Relaxed structures: Pnma La2TiO5(001) on Fd-3m Ge(110)

1 cell of La2TiO5(001) on 2 of Ge(110), with [010] along [1-10]; the film is strained by +2.9% and +2.1% in the plane and −2.6% along its normal. The learned potential PET-MAD placed the film on the substrate, for up to three pairs of terminations. DFT then relaxed up to 6 Å on each side of the interface, with the rest of the substrate held and the rest of the film rigid, and the same atoms of each slab alone.

The interface (44 Ge, 4 H, 16 La, 40 O and 8 Ti atoms), relaxed in r2SCAN+rVV10:
112
Lattice="4.0008 0 0 0 11.316 0 0 0 57.6" pbc="T T F"
H 0.011 1.942 6.98
H 2.002 5.136 6.976
H 0.011 7.6 6.98
H 2.002 10.794 6.976
Ge 0.004 2.852 8.222
Ge 2.004 4.229 8.222
Ge 0.004 8.509 8.222
Ge 2.004 9.887 8.222
Ge 2.004 0.001 10.193
Ge 0.004 1.418 10.193
Ge 2.004 5.659 10.193
Ge 0.004 7.076 10.193
Ge 0.002 2.829 12.196
Ge 2.003 4.246 12.195
Ge 0.002 8.487 12.196
Ge 2.003 9.904 12.195
Ge 2 0 14.196
Ge 0 1.414 14.196
Ge 2 5.658 14.196
Ge 0 7.073 14.196
Ge 0 2.829 16.197
Ge 2 4.244 16.197
Ge 0 8.487 16.197
Ge 2 9.902 16.197
Ge 2 0 18.197
Ge 0 1.414 18.197
Ge 2 5.658 18.197
Ge 0 7.073 18.197
Ge 0 2.829 20.197
Ge 2 4.244 20.197
Ge 0 8.487 20.197
Ge 2 9.902 20.197
Ge 2 0 22.198
Ge 0 1.414 22.198
Ge 2 5.658 22.198
Ge 0 7.073 22.198
Ge 0.051 2.796 24.239
Ge 2.053 4.205 24.175
Ge 3.949 8.508 24.184
Ge 1.944 9.918 24.191
Ge 1.994 5.665 26.098
Ge 0.044 7.079 26.138
Ge 2.018 11.276 26.241
Ge 3.948 1.435 26.328
Ge 2.576 9.608 27.999
Ge 3.507 3.161 28.155
Ge 1.534 4.587 28.248
Ge 0.505 8.118 28.325
O 3.061 10.773 29.434
La 1.156 0.784 29.816
O 3.311 2.332 29.867
O 3.258 5.73 30.537
Ti 1.036 5.998 30.503
O 1.225 7.557 31.443
La 3.198 9.004 31.373
O 1.169 10.439 31.521
O 1.228 4.769 31.916
La 3.222 3.597 32.037
O 1.269 1.831 32.288
Ti 1.346 0.178 33.063
O 3.173 11.054 33.115
O 3.214 8.034 33.493
La 1.22 6.632 33.81
O 3.213 5.032 34.084
O 1.207 11.161 34.914
La 3.208 9.64 35.233
O 1.208 8.23 35.642
Ti 3.21 4.761 35.949
O 1.207 5.233 35.906
O 3.208 3.073 36.502
La 1.207 1.427 36.866
O 3.208 0.116 37.029
O 3.208 5.775 37.534
La 1.208 7.088 37.697
O 3.208 8.731 38.064
Ti 3.21 10.417 38.617
O 1.207 10.89 38.661
O 1.21 2.566 38.922
La 3.209 3.982 39.329
O 1.208 5.499 39.647
O 3.208 10.764 40.455
La 1.209 0.971 40.771
O 3.208 2.381 41.177
O 3.208 5.38 41.441
Ti 1.206 5.852 41.483
O 1.207 7.542 42.032
La 3.21 9.187 42.41
O 1.208 10.496 42.572
O 1.208 4.841 43.075
La 3.209 3.528 43.234
O 1.207 1.885 43.611
Ti 1.204 0.196 44.161
O 3.208 11.041 44.201
O 3.206 8.044 44.471
La 1.208 6.628 44.877
O 3.208 5.108 45.193
O 1.212 11.158 46.004
La 3.214 9.612 46.311
O 1.208 8.206 46.685
O 1.182 5.175 46.946
Ti 3.35 4.717 46.981
O 3.251 2.986 47.473
La 1.232 1.561 48.04
O 3.225 0.063 48.334
O 3.197 5.732 48.561
La 1.206 7.04 48.842
O 3.201 8.674 48.984
Ti 3.111 10.266 49.719
O 1.238 2.728 49.877
O 1.315 10.419 50.144
La 3.188 4.19 50.337
O 1.211 5.494 50.613

The strained slab of Pnma La2TiO5(001) alone (16 La, 40 O and 8 Ti atoms), relaxed in r2SCAN+rVV10:
64
Lattice="4.0008 0 0 0 11.316 0 0 0 34.56" pbc="T T F"
O 3.208 10.799 6.778
La 1.22 0.803 7.054
O 3.102 5.842 7.178
O 3.19 2.261 7.44
Ti 1.292 5.998 7.6
O 1.213 7.582 8.354
La 3.211 9.225 8.506
O 1.218 10.501 8.814
O 1.188 4.893 8.996
La 3.182 3.411 9.302
O 1.165 1.973 9.8
Ti 1.062 0.247 10.353
O 3.225 11.142 10.377
O 3.206 8.066 10.656
La 1.199 6.656 11.016
O 3.202 5.098 11.318
O 1.205 11.159 12.138
La 3.206 9.638 12.458
O 1.206 8.228 12.866
O 1.205 5.231 13.131
Ti 3.208 4.759 13.174
O 3.207 3.071 13.727
La 1.205 1.426 14.09
O 3.206 0.114 14.254
O 3.206 5.774 14.759
La 1.206 7.086 14.922
O 3.206 8.729 15.289
Ti 3.209 10.416 15.842
O 1.205 10.888 15.886
O 1.208 2.564 16.147
La 3.207 3.98 16.553
O 1.206 5.498 16.871
O 3.206 10.762 17.68
La 1.207 0.969 17.996
O 3.206 2.38 18.402
O 3.206 5.379 18.665
Ti 1.204 5.85 18.708
O 1.206 7.54 19.256
La 3.208 9.185 19.635
O 1.206 10.495 19.797
O 1.206 4.84 20.299
La 3.207 3.526 20.458
O 1.205 1.883 20.836
Ti 1.202 0.194 21.386
O 3.207 11.039 21.426
O 3.204 8.043 21.695
La 1.206 6.626 22.101
O 3.206 5.106 22.417
O 1.21 11.156 23.228
La 3.212 9.61 23.536
O 1.206 8.204 23.909
Ti 3.349 4.715 24.206
O 1.18 5.173 24.171
O 3.249 2.984 24.698
La 1.23 1.559 25.265
O 3.223 0.061 25.558
O 3.195 5.73 25.785
La 1.205 7.038 26.066
O 3.199 8.672 26.208
Ti 3.109 10.264 26.943
O 1.236 2.726 27.102
O 1.313 10.418 27.368
La 3.186 4.189 27.562
O 1.209 5.492 27.838

The interface (44 Ge, 4 H, 16 La, 40 O and 8 Ti atoms), relaxed in r2SCAN+rVV10:
112
Lattice="4.0008 0 0 0 11.316 0 0 0 61.44" pbc="T T F"
H 0.011 1.942 6.923
H 2.002 5.136 6.919
H 0.011 7.6 6.923
H 2.002 10.794 6.919
Ge 0.004 2.852 8.165
Ge 2.004 4.229 8.165
Ge 0.004 8.509 8.165
Ge 2.004 9.887 8.165
Ge 2.004 0.001 10.136
Ge 0.004 1.418 10.136
Ge 2.004 5.659 10.136
Ge 0.004 7.076 10.136
Ge 0.002 2.829 12.139
Ge 2.003 4.246 12.138
Ge 0.002 8.487 12.139
Ge 2.003 9.904 12.138
Ge 2 0 14.139
Ge 0 1.414 14.139
Ge 2 5.658 14.139
Ge 0 7.073 14.139
Ge 0 2.829 16.14
Ge 2 4.244 16.14
Ge 0 8.487 16.14
Ge 2 9.902 16.14
Ge 2 0 18.14
Ge 0 1.414 18.14
Ge 2 5.658 18.14
Ge 0 7.073 18.14
Ge 0 2.829 20.14
Ge 2 4.244 20.14
Ge 0 8.487 20.14
Ge 2 9.902 20.14
Ge 2 0 22.141
Ge 0 1.414 22.141
Ge 2 5.658 22.141
Ge 0 7.073 22.141
Ge 2.002 4.206 24.121
Ge 0.002 2.79 24.171
Ge 0.002 8.492 24.159
Ge 2.002 9.916 24.152
Ge 2.004 5.749 26.052
Ge 0.002 1.361 26.181
Ge 0.003 7.141 26.216
Ge 2.003 11.223 26.239
Ge 2.006 3.97 27.656
Ge 2.005 9.578 28.111
Ge 0.006 2.765 28.314
Ge 0.004 8.137 28.474
O 2.007 10.688 29.602
La 0.004 0.366 30.329
O 2.028 1.431 31.315
O 0.042 0.533 32.942
Ti 1.873 1.225 33.07
O 1.908 2.847 33.865
La 3.956 4.55 34.048
O 1.954 5.756 34.177
O 2.017 0.133 34.675
La 0.008 10.248 34.896
O 2.009 8.68 35.303
O 3.951 6.442 35.72
Ti 2.034 6.917 35.66
O 3.959 3.438 36.031
La 1.973 2.031 36.375
O 3.98 0.476 36.697
O 1.969 6.562 37.512
La 3.97 5.04 37.831
O 1.97 3.631 38.24
Ti 3.972 0.162 38.547
O 1.969 0.634 38.504
O 3.97 9.79 39.1
La 1.969 8.144 39.464
O 3.97 6.833 39.627
O 3.97 1.176 40.132
La 1.97 2.489 40.295
O 3.97 4.131 40.662
Ti 3.973 5.818 41.215
O 1.969 6.291 41.259
O 1.972 9.283 41.52
La 3.971 10.699 41.927
O 1.97 0.9 42.245
O 3.97 6.165 43.053
La 1.971 7.688 43.369
O 3.97 9.098 43.775
O 3.97 0.781 44.038
Ti 1.968 1.253 44.081
O 1.97 2.943 44.63
La 3.972 4.587 45.008
O 1.97 5.897 45.17
O 1.97 0.242 45.673
La 3.971 10.245 45.832
O 1.969 8.601 46.209
O 3.97 6.441 46.799
Ti 1.966 6.913 46.759
O 3.968 3.445 47.069
La 1.97 2.028 47.474
O 3.97 0.509 47.791
O 1.97 6.599 48.607
La 3.97 5.047 48.941
O 1.97 3.622 49.29
Ti 3.985 0.149 49.644
O 1.967 0.653 49.577
O 3.975 9.71 49.936
La 1.97 8.114 50.429
O 3.971 6.906 50.623
O 3.97 1.288 51.152
La 1.97 2.504 51.263
O 3.967 4.193 51.45
Ti 3.965 5.789 52.272
O 1.97 6.426 52.29
O 3.972 5.557 54.033
O 3.95 8.252 54.123
La 1.964 7.244 54.477

The strained slab of Pnma La2TiO5(001) alone (16 La, 40 O and 8 Ti atoms), relaxed in r2SCAN+rVV10:
64
Lattice="4.0008 0 0 0 11.316 0 0 0 38.4" pbc="T T F"
La 3.992 11.072 7.414
O 1.986 1.431 7.782
O 1.981 10.062 7.81
O 3.989 0.662 9.556
Ti 1.985 1.267 9.559
O 1.982 2.881 10.361
La 3.981 4.554 10.616
O 1.978 5.777 10.702
O 1.989 0.156 11.191
La 3.992 10.252 11.422
O 2.002 8.688 11.889
Ti 2.025 6.921 12.208
O 3.972 6.434 12.265
O 3.983 3.417 12.57
La 1.983 2.005 12.909
O 3.985 0.458 13.233
O 1.982 6.544 14.052
La 3.982 5.023 14.372
O 1.983 3.614 14.78
O 1.982 0.616 15.045
Ti 3.984 0.145 15.088
O 3.983 9.773 15.641
La 1.982 8.127 16.004
O 3.982 6.816 16.168
O 3.983 1.159 16.673
La 1.983 2.472 16.836
O 3.982 4.114 17.203
Ti 3.985 5.801 17.756
O 1.982 6.274 17.8
O 1.985 9.265 18.061
La 3.984 10.681 18.467
O 1.983 0.883 18.785
O 3.983 6.147 19.594
La 1.984 7.671 19.91
O 3.983 9.081 20.316
O 3.983 0.764 20.579
Ti 1.981 1.236 20.622
O 1.982 2.926 21.17
La 3.985 4.57 21.549
O 1.983 5.88 21.711
O 1.983 0.225 22.213
La 3.984 10.227 22.372
O 1.982 8.584 22.75
O 3.983 6.424 23.34
Ti 1.979 6.896 23.3
O 3.981 3.428 23.609
La 1.983 2.011 24.015
O 3.982 0.492 24.331
O 1.983 6.582 25.147
La 3.983 5.03 25.482
O 1.982 3.604 25.831
O 1.98 0.636 26.118
Ti 3.998 0.132 26.185
O 3.988 9.692 26.476
La 1.983 8.096 26.97
O 3.983 6.888 27.164
O 3.983 1.27 27.692
La 1.983 2.487 27.804
O 3.98 4.176 27.991
Ti 3.978 5.771 28.813
O 1.983 6.408 28.83
O 3.985 5.54 30.574
O 3.963 8.235 30.664
La 1.976 7.227 31.017

The interface (44 Ge, 4 H, 16 La, 40 O and 8 Ti atoms), relaxed in r2SCAN+rVV10:
112
Lattice="4.0008 0 0 0 11.316 0 0 0 60.48" pbc="T T F"
H 0.011 1.942 7.293
H 2.002 5.136 7.289
H 0.011 7.6 7.293
H 2.002 10.794 7.289
Ge 0.004 2.852 8.534
Ge 2.004 4.229 8.534
Ge 0.004 8.509 8.534
Ge 2.004 9.887 8.534
Ge 2.004 0.001 10.506
Ge 0.004 1.418 10.506
Ge 2.004 5.659 10.506
Ge 0.004 7.076 10.506
Ge 0.002 2.829 12.508
Ge 2.003 4.246 12.508
Ge 0.002 8.487 12.508
Ge 2.003 9.904 12.508
Ge 2 0 14.509
Ge 0 1.414 14.509
Ge 2 5.658 14.509
Ge 0 7.073 14.509
Ge 0 2.829 16.509
Ge 2 4.244 16.509
Ge 0 8.487 16.509
Ge 2 9.902 16.509
Ge 2 0 18.51
Ge 0 1.414 18.51
Ge 2 5.658 18.51
Ge 0 7.073 18.51
Ge 0 2.829 20.51
Ge 2 4.244 20.51
Ge 0 8.487 20.51
Ge 2 9.902 20.51
Ge 2 0 22.51
Ge 0 1.414 22.51
Ge 2 5.658 22.51
Ge 0 7.073 22.51
Ge 3.997 2.773 24.545
Ge 1.996 4.176 24.483
Ge 0.005 8.563 24.478
Ge 2.005 9.984 24.548
Ge 0.002 6.896 26.288
Ge 2.005 5.552 26.474
Ge 2.002 0.049 26.606
Ge 0.005 1.533 26.705
Ge 3.956 8.654 27.858
Ge 0.036 3.363 28.517
Ge 1.954 9.771 28.581
Ge 2.033 4.811 28.825
La 2.065 1.129 30.206
O 0.057 2.389 30.151
O 2.052 2.99 31.841
O 2.191 11.287 31.883
Ti 0.103 3.181 32.104
O 0.08 4.808 32.809
La 2.088 6.461 33.058
O 0.093 7.663 33.214
O 0.075 2.106 33.544
La 2.074 0.59 34
O 0.067 10.601 34.585
Ti 0.024 8.8 34.725
O 2.103 8.361 34.759
O 2.085 5.326 35.034
La 0.086 3.889 35.415
O 2.086 2.391 35.738
O 0.088 8.404 36.538
La 2.088 6.883 36.857
O 0.089 5.473 37.266
O 0.087 2.476 37.53
Ti 2.09 2.004 37.573
O 2.089 0.316 38.127
La 0.088 9.987 38.49
O 2.088 8.675 38.653
O 2.088 3.018 39.158
La 0.089 4.331 39.322
O 2.088 5.974 39.688
Ti 2.091 7.661 40.241
O 0.088 8.133 40.286
O 0.091 11.125 40.546
La 2.089 1.225 40.953
O 0.089 2.743 41.271
O 2.089 8.007 42.08
La 0.09 9.53 42.395
O 2.089 10.941 42.801
O 2.089 2.624 43.065
Ti 0.087 3.095 43.108
O 0.088 4.785 43.656
La 2.091 6.43 44.035
O 0.089 7.74 44.197
O 0.088 2.084 44.699
La 2.09 0.771 44.858
O 0.088 10.444 45.236
O 2.089 8.284 45.825
Ti 0.085 8.755 45.785
O 2.087 5.288 46.095
La 0.088 3.871 46.501
O 2.088 2.352 46.817
O 0.089 8.371 47.612
La 2.088 6.902 47.93
O 0.088 5.432 48.339
Ti 2.101 1.962 48.647
O 0.086 2.427 48.594
O 2.09 0.192 48.885
La 0.087 10.148 49.531
O 2.091 8.649 49.794
O 2.089 3.074 50.161
La 0.089 4.285 50.294
O 2.09 5.922 50.653
Ti 2.083 7.584 51.266
O 0.095 7.829 51.45
O 0.071 10.726 51.682
O 2.092 8.302 53.118
La 0.093 9.347 53.234

The strained slab of Pnma La2TiO5(001) alone (16 La, 40 O and 8 Ti atoms), relaxed in r2SCAN+rVV10:
64
Lattice="4.0008 0 0 0 11.316 0 0 0 38.4" pbc="T T F"
La 2.089 1.371 7.679
O 0.088 2.479 7.764
O 2.082 11.298 9.199
O 2.089 2.913 9.456
Ti 0.089 3.156 9.609
O 0.091 4.837 10.218
La 2.095 6.434 10.63
O 0.098 7.661 10.719
O 0.085 2.074 11.077
La 2.081 0.604 11.368
O 0.074 10.565 12.017
Ti 0.047 8.779 12.239
O 2.105 8.308 12.289
O 2.094 5.266 12.563
La 0.093 3.819 12.954
O 2.093 2.334 13.255
O 0.095 8.372 14.06
La 2.095 6.851 14.38
O 0.096 5.441 14.788
Ti 2.097 1.972 15.096
O 0.094 2.444 15.053
O 2.096 0.284 15.649
La 0.095 9.954 16.012
O 2.095 8.643 16.176
O 2.095 2.986 16.681
La 0.096 4.299 16.844
O 2.095 5.941 17.211
Ti 2.098 7.628 17.764
O 0.095 8.101 17.808
O 0.098 11.093 18.069
La 2.096 1.193 18.476
O 0.096 2.71 18.794
O 2.096 7.975 19.602
La 0.097 9.498 19.918
O 2.096 10.909 20.324
O 2.096 2.591 20.587
Ti 0.094 3.063 20.63
O 0.095 4.753 21.178
La 2.098 6.397 21.557
O 0.096 7.707 21.719
O 0.095 2.052 22.222
La 2.097 0.739 22.381
O 0.095 10.411 22.758
O 2.096 8.252 23.348
Ti 0.092 8.723 23.308
O 2.094 5.255 23.617
La 0.096 3.838 24.023
O 2.095 2.319 24.34
O 0.096 8.339 25.135
La 2.095 6.869 25.453
O 0.095 5.399 25.862
O 0.093 2.395 26.117
Ti 2.108 1.93 26.17
O 2.097 0.16 26.407
La 0.094 10.116 27.053
O 2.098 8.617 27.317
O 2.096 3.041 27.684
La 0.097 4.253 27.817
O 2.097 5.889 28.175
Ti 2.09 7.552 28.789
O 0.102 7.797 28.973
O 0.078 10.694 29.204
O 2.099 8.269 30.64
La 0.1 9.315 30.756
